Relaxed crystal structures

Fe6AlGe (P4/mmm), relaxed in r2SCAN:
{"group": "P4/mmm", "cell": {"a": 3.646, "c": 7.302}, "sites": [["Fe", "1a", 0, 0, 0], ["Fe", "1b", 0, 0, 0.5], ["Fe", "4i", 0, 0.5, 0.2503], ["Al", "1c", 0.5, 0.5, 0], ["Ge", "1d", 0.5, 0.5, 0.5]]}

Fe6AlGe (P4/mmm), relaxed in r2SCAN:
{"group": "P4/mmm", "cell": {"a": 3.858, "c": 6.522}, "sites": [["Fe", "1b", 0, 0, 0.5], ["Fe", "1c", 0.5, 0.5, 0], ["Fe", "4i", 0, 0.5, 0.2507], ["Al", "1a", 0, 0, 0], ["Ge", "1d", 0.5, 0.5, 0.5]]}

Fe8Co2Si (C2/m), relaxed in r2SCAN:
{"group": "C2/m", "cell": {"a": 14.345, "b": 2.881, "c": 6.323, "beta": 105.11}, "sites": [["Fe", "4i", 0.0914, 0, 0.4516], ["Fe", "4i", 0.1797, 0, 0.9053], ["Fe", "4i", 0.361, 0, 0.8167], ["Fe", "4i", 0.456, 0, 0.2734], ["Co", "4i", 0.2726, 0, 0.3642], ["Si", "2a", 0, 0, 0]]}

Fe8Co2Ge (C2/m), relaxed in r2SCAN:
{"group": "C2/m", "cell": {"a": 14.518, "b": 2.918, "c": 6.35, "beta": 105.56}, "sites": [["Fe", "4i", 0.0921, 0, 0.4497], ["Fe", "4i", 0.1811, 0, 0.9033], ["Fe", "4i", 0.3581, 0, 0.8154], ["Fe", "4i", 0.4546, 0, 0.2795], ["Co", "4i", 0.273, 0, 0.3654], ["Ge", "2a", 0, 0, 0]]}

Fe13Zn3 (Amm2), relaxed in r2SCAN:
{"group": "Amm2", "cell": {"a": 5.863, "b": 8.115, "c": 8.114}, "sites": [["Fe", "2a", 0, 0, -0.0056], ["Fe", "2a", 0, 0, 0.4908], ["Fe", "2b", 0.5, 0, 0], ["Fe", "4c", 0.2469, 0, 0.2452], ["Fe", "4d", 0, 0.2458, 0.2402], ["Fe", "4e", 0.5, 0.2431, 0.2437], ["Fe", "8f", 0.2472, 0.247, 0.9937], ["Zn", "2b", 0.5, 0, 0.4927], ["Zn", "4c", 0.251, 0, 0.7448]]}

Fe7Zn (P4/mmm), relaxed in r2SCAN:
{"group": "P4/mmm", "cell": {"a": 2.908, "c": 11.314}, "sites": [["Fe", "2h", 0.5, 0.5, 0.1334], ["Fe", "2g", 0, 0, 0.251], ["Fe", "2h", 0.5, 0.5, 0.376], ["Fe", "1b", 0, 0, 0.5], ["Zn", "1a", 0, 0, 0]]}
